Relaxed surfaces of AgPt (P-6m2)

Miller indices refer to the conventional cell with roughly a = 2.8 Å, c = 4.8 Å. A slab's termination, or an adsorbate's site, needn't be the most stable one. Unless it was free, the lattice is the bulk crystal's, which may come from another functional.

A (0001) slab (3 Ag and 3 Pt atoms), relaxed in r2SCAN with the first 2 atoms held:
6
Lattice="2.7832 0 0 -1.3916 2.4103 0 0 0 26.3706" pbc="T T F"
Ag 0 0 11.988
Pt 0 1.607 14.382
Ag 0 0 7.183
Pt 0 1.607 9.59
Ag 0 0 16.79
Pt 0 1.607 19.151

A (10-10) slab (6 Ag and 6 Pt atoms), relaxed in r2SCAN with the first 4 atoms held:
12
Lattice="2.7832 0 0 0 4.7882 0 0 0 27.2551" pbc="T T F"
Ag 0 0 12.021
Pt 1.392 2.394 12.824
Ag 1.392 0 14.431
Pt 0 2.394 15.234
Ag 0 0 7.144
Pt 1.392 2.394 8.061
Ag 1.392 0 9.582
Pt 0 2.394 10.443
Ag 0 0 17.036
Pt 1.392 2.394 17.512
Ag 1.392 0 19.724
Pt 0 2.394 19.775

A (10-11) slab (7 Ag and 7 Pt atoms), relaxed in r2SCAN with the first 6 atoms held:
14
Lattice="2.7832 0 0 1.3916 5.3607 0 0 0 27.6765" pbc="T T F"
Pt 2.783 4.97 11.506
Ag 2.783 2.109 11.865
Pt 1.392 3.887 13.659
Ag 1.392 1.026 14.018
Pt 2.783 2.803 15.812
Ag 1.392 5.303 16.171
Ag 2.783 4.28 7.341
Pt 1.392 1.754 7.364
Pt 2.783 0.655 9.387
Ag 1.392 3.238 9.672
Pt 1.392 1.75 17.909
Ag 2.783 4.198 18.401
Pt 2.783 0.711 19.984
Ag 1.392 3.126 20.611

A (20-21) slab (13 Ag and 13 Pt atoms), relaxed in r2SCAN with the first 10 atoms held:
26
Lattice="2.7832 0 0 1.3916 9.8751 0 0 0 28.6194" pbc="T T F"
Ag 1.392 8.699 11.875
Pt 2.783 6.181 12.07
Ag 2.783 3.467 13.044
Pt 1.392 0.949 13.238
Ag 2.783 8.11 14.212
Pt 1.392 5.592 14.407
Ag 1.392 2.878 15.381
Pt 2.783 0.361 15.576
Ag 1.392 7.522 16.55
Pt 2.783 5.004 16.745
Ag 2.783 0.047 7.163
Pt 2.783 7.418 7.578
Ag 2.783 4.626 8.13
Pt 1.392 2.132 8.615
Ag 2.783 9.338 9.551
Pt 1.392 6.735 9.776
Ag 1.392 4.08 10.624
Pt 2.783 1.558 10.935
Pt 2.783 9.678 17.845
Ag 2.783 2.251 17.91
Pt 1.392 4.478 18.963
Ag 2.783 6.969 18.977
Pt 1.392 9.16 20.1
Ag 1.392 1.709 20.528
Pt 2.783 4.088 21.187
Ag 1.392 6.551 21.395

A (30-32) slab (15 Ag and 15 Pt atoms), relaxed in r2SCAN with the first 10 atoms held:
30
Lattice="2.7832 0 0 0 15.152 0 0 0 25.0638" pbc="T T F"
Pt 0 1.247 11.008
Ag 1.392 3.773 11.008
Pt 1.392 11.093 11.77
Ag 0 13.618 11.77
Pt 0 5.787 12.532
Ag 1.392 8.312 12.532
Pt 1.392 0.48 13.294
Ag 0 3.006 13.294
Pt 0 10.326 14.055
Ag 1.392 12.851 14.055
Ag 0 0.033 7.165
Pt 1.392 12.653 7.385
Ag 1.392 9.827 7.758
Pt 0 7.319 8.135
Ag 0 4.512 8.546
Pt 1.392 2.008 8.766
Pt 0 11.819 9.525
Ag 1.392 14.416 9.496
Ag 0 9.11 10.206
Pt 1.392 6.502 10.288
Pt 1.392 5.031 14.764
Ag 0 7.511 14.896
Pt 0 14.901 15.451
Ag 1.392 2.241 15.665
Pt 1.392 9.567 16.223
Ag 0 12.01 16.654
Pt 0 4.328 16.967
Ag 1.392 6.801 17.255
Pt 1.392 14.297 17.614
Ag 0 1.586 18.028

A (30-32) slab (30 Ag and 30 Pt atoms), relaxed in r2SCAN with the first 24 atoms held:
60
Lattice="2.7832 0 0 0 30.304 0 0 0 25.8255" pbc="T T F"
Pt 0 1.247 11.008
Ag 1.392 3.773 11.008
Pt 0 16.399 11.008
Ag 1.392 18.925 11.008
Pt 1.392 11.093 11.77
Ag 0 13.618 11.77
Pt 1.392 26.245 11.77
Ag 0 28.77 11.77
Pt 0 5.787 12.532
Ag 1.392 8.312 12.532
Pt 0 20.939 12.532
Ag 1.392 23.464 12.532
Pt 1.392 0.48 13.294
Ag 0 3.006 13.294
Pt 1.392 15.632 13.294
Ag 0 18.158 13.294
Pt 0 10.326 14.055
Ag 1.392 12.851 14.055
Pt 0 25.478 14.055
Ag 1.392 28.003 14.055
Pt 1.392 5.02 14.817
Ag 0 7.545 14.817
Pt 1.392 20.172 14.817
Ag 0 22.697 14.817
Ag 0 0.042 7.166
Pt 1.392 27.815 7.379
Ag 1.392 24.986 7.756
Ag 1.392 9.887 7.935
Pt 0 22.48 8.139
Pt 0 7.346 8.154
Ag 0 4.522 8.543
Ag 0 19.672 8.548
Pt 1.392 2.016 8.77
Pt 1.392 17.18 8.855
Ag 1.392 14.366 9.315
Pt 0 11.86 9.534
Pt 0 26.973 9.526
Ag 1.392 29.57 9.494
Ag 0 24.266 10.209
Pt 1.392 6.498 10.292
Ag 0 9.109 10.258
Pt 1.392 21.657 10.29
Pt 0 14.89 15.457
Pt 0 30.043 15.514
Ag 1.392 2.227 15.664
Ag 1.392 17.373 15.666
Pt 1.392 9.556 16.22
Pt 1.392 24.748 16.216
Ag 0 27.243 16.427
Ag 0 11.998 16.649
Pt 0 4.295 17.003
Pt 0 19.44 16.992
Ag 1.392 6.802 17.196
Ag 1.392 21.883 17.428
Pt 1.392 14.279 17.618
Pt 1.392 29.342 17.716
Ag 0 1.512 18.015
Ag 0 16.72 18.037
Pt 0 24.17 18.395
Ag 1.392 26.614 18.797

A (30-31) slab (15 Ag and 15 Pt atoms), relaxed in r2SCAN with the first 12 atoms held:
30
Lattice="2.7832 0 0 1.3916 14.5655 0 0 0 25.8893" pbc="T T F"
Pt 2.783 1.829 10.766
Ag 1.392 9.046 11.162
Pt 2.783 6.552 11.558
Ag 1.392 13.768 11.954
Pt 2.783 11.274 12.35
Ag 2.783 3.924 12.747
Pt 1.392 1.43 13.143
Ag 2.783 8.647 13.539
Pt 1.392 6.153 13.935
Ag 2.783 13.369 14.331
Pt 1.392 10.875 14.727
Ag 1.392 3.526 15.124
Ag 2.783 0.029 7.163
Pt 2.783 12.125 7.783
Ag 2.783 4.741 7.933
Pt 1.392 2.242 8.427
Ag 2.783 9.39 8.612
Pt 1.392 6.938 9.226
Ag 2.783 14.201 9.582
Pt 1.392 11.62 10.024
Ag 1.392 4.327 10.347
Pt 2.783 1.056 15.392
Ag 1.392 8.243 16.009
Pt 2.783 5.767 16.184
Pt 2.783 10.491 16.99
Ag 1.392 12.946 17.034
Pt 1.392 0.765 17.613
Ag 2.783 3.2 17.844
Pt 1.392 5.594 18.429
Ag 2.783 8.05 18.472

A (10-16) slab (15 Ag and 15 Pt atoms), relaxed in r2SCAN with the first 10 atoms held:
30
Lattice="2.7832 0 0 0 15.2341 0 0 0 25.2589" pbc="T T F"
Ag 1.392 3.793 10.988
Pt 1.392 10.647 11.241
Ag 0 1.505 11.746
Pt 0 8.359 11.998
Ag 1.392 14.451 12.503
Pt 1.392 6.071 12.756
Ag 0 12.163 13.261
Pt 0 3.783 13.513
Ag 1.392 9.875 14.018
Pt 1.392 1.495 14.271
Ag 0 0.163 7.206
Pt 0 6.601 7.618
Ag 1.392 13.053 7.897
Pt 1.392 4.441 8.298
Ag 0 10.75 8.681
Pt 0 2.259 8.96
Ag 1.392 8.416 9.301
Pt 1.392 15.223 9.73
Ag 0 6.128 10.285
Pt 0 12.935 10.477
Ag 0 7.563 14.763
Pt 0 14.457 15.02
Ag 1.392 5.214 15.488
Pt 1.392 12.19 15.77
Ag 0 3.003 16.512
Pt 0 9.978 16.51
Ag 1.392 0.618 17.085
Pt 1.392 7.799 17.193
Pt 0 5.63 17.826
Ag 0 13.482 17.804

A (30-34) slab (16 Ag and 16 Pt atoms), relaxed in r2SCAN with the first 10 atoms held:
32
Lattice="2.7832 0 0 0 17.3003 0 0 0 25.0738" pbc="T T F"
Ag 1.392 13.27 11.203
Pt 1.392 16.154 11.203
Ag 0 1.289 11.87
Pt 0 4.173 11.87
Ag 1.392 6.608 12.537
Pt 1.392 9.492 12.537
Ag 0 11.927 13.204
Pt 0 14.811 13.204
Pt 1.392 2.829 13.871
Ag 1.392 17.246 13.871
Pt 1.392 1.511 7.449
Ag 0 4.012 7.682
Pt 0 6.807 8.024
Ag 1.392 9.316 8.315
Pt 1.392 12.118 8.698
Ag 0 14.613 9.027
Pt 0 0.128 9.26
Ag 1.392 2.692 9.862
Pt 1.392 5.491 9.913
Ag 0 8.001 10.498
Pt 0 10.783 10.566
Pt 0 8.139 14.482
Ag 0 5.202 14.605
Ag 1.392 10.487 15.22
Pt 1.392 13.555 15.15
Pt 0 1.57 15.789
Ag 0 16.056 16.083
Pt 1.392 6.858 16.412
Ag 1.392 3.901 16.7
Pt 0 12.093 16.99
Ag 0 9.179 17.321
Ag 1.392 14.329 17.89

A (10-12) slab (9 Ag and 9 Pt atoms), relaxed in r2SCAN with the first 8 atoms held:
18
Lattice="2.7832 0 0 0 6.7946 0 0 0 29.1212" pbc="T T F"
Ag 0 6.749 11.73
Pt 0 2.781 12.296
Ag 1.392 5.039 13.428
Pt 1.392 1.071 13.994
Ag 0 3.328 15.127
Pt 0 6.156 15.693
Ag 1.392 1.618 16.825
Pt 1.392 4.446 17.392
Pt 1.392 1.018 7.442
Ag 0 3.421 8.135
Pt 0 6.11 8.946
Ag 1.392 1.724 10.038
Pt 1.392 4.464 10.587
Ag 0 6.607 18.542
Pt 0 2.846 19.057
Ag 1.392 5.065 20.515
Pt 1.392 1.086 20.586
Ag 0 3.05 21.952

A (21-33) slab (15 Ag and 15 Pt atoms), relaxed in r2SCAN with the first 10 atoms held:
30
Lattice="5.5384 0 0 -0.6993 7.3304 0 0 0 25.6088" pbc="T T F"
Pt 4.811 4.158 11.156
Ag 2.042 3.365 11.288
Pt 4.112 6.733 11.947
Ag 1.342 5.94 12.079
Pt 4.112 1.977 12.738
Ag 1.342 1.185 12.87
Pt 3.412 4.552 13.53
Ag 0.643 3.76 13.662
Pt 2.713 7.128 14.321
Ag -0.056 6.335 14.453
Ag 4.229 5.227 7.263
Pt 1.343 6.025 7.443
Ag 4.172 0.463 7.92
Pt 1.33 1.174 8.162
Ag 3.416 2.98 8.688
Pt 0.631 3.722 8.805
Ag 2.8 5.511 9.678
Pt -0.045 6.333 9.661
Pt -0.076 1.622 10.396
Ag 2.797 0.793 10.463
Pt 2.738 2.348 15.058
Ag -0.087 1.556 15.307
Pt 2.036 4.996 15.823
Ag 4.71 4.143 16.069
Pt 2.048 0.258 16.674
Ag 4.07 6.789 17.013
Pt 1.381 2.82 17.332
Ag 4.073 2.01 17.77
Pt 0.662 5.337 18.038
Ag 3.313 4.593 18.479
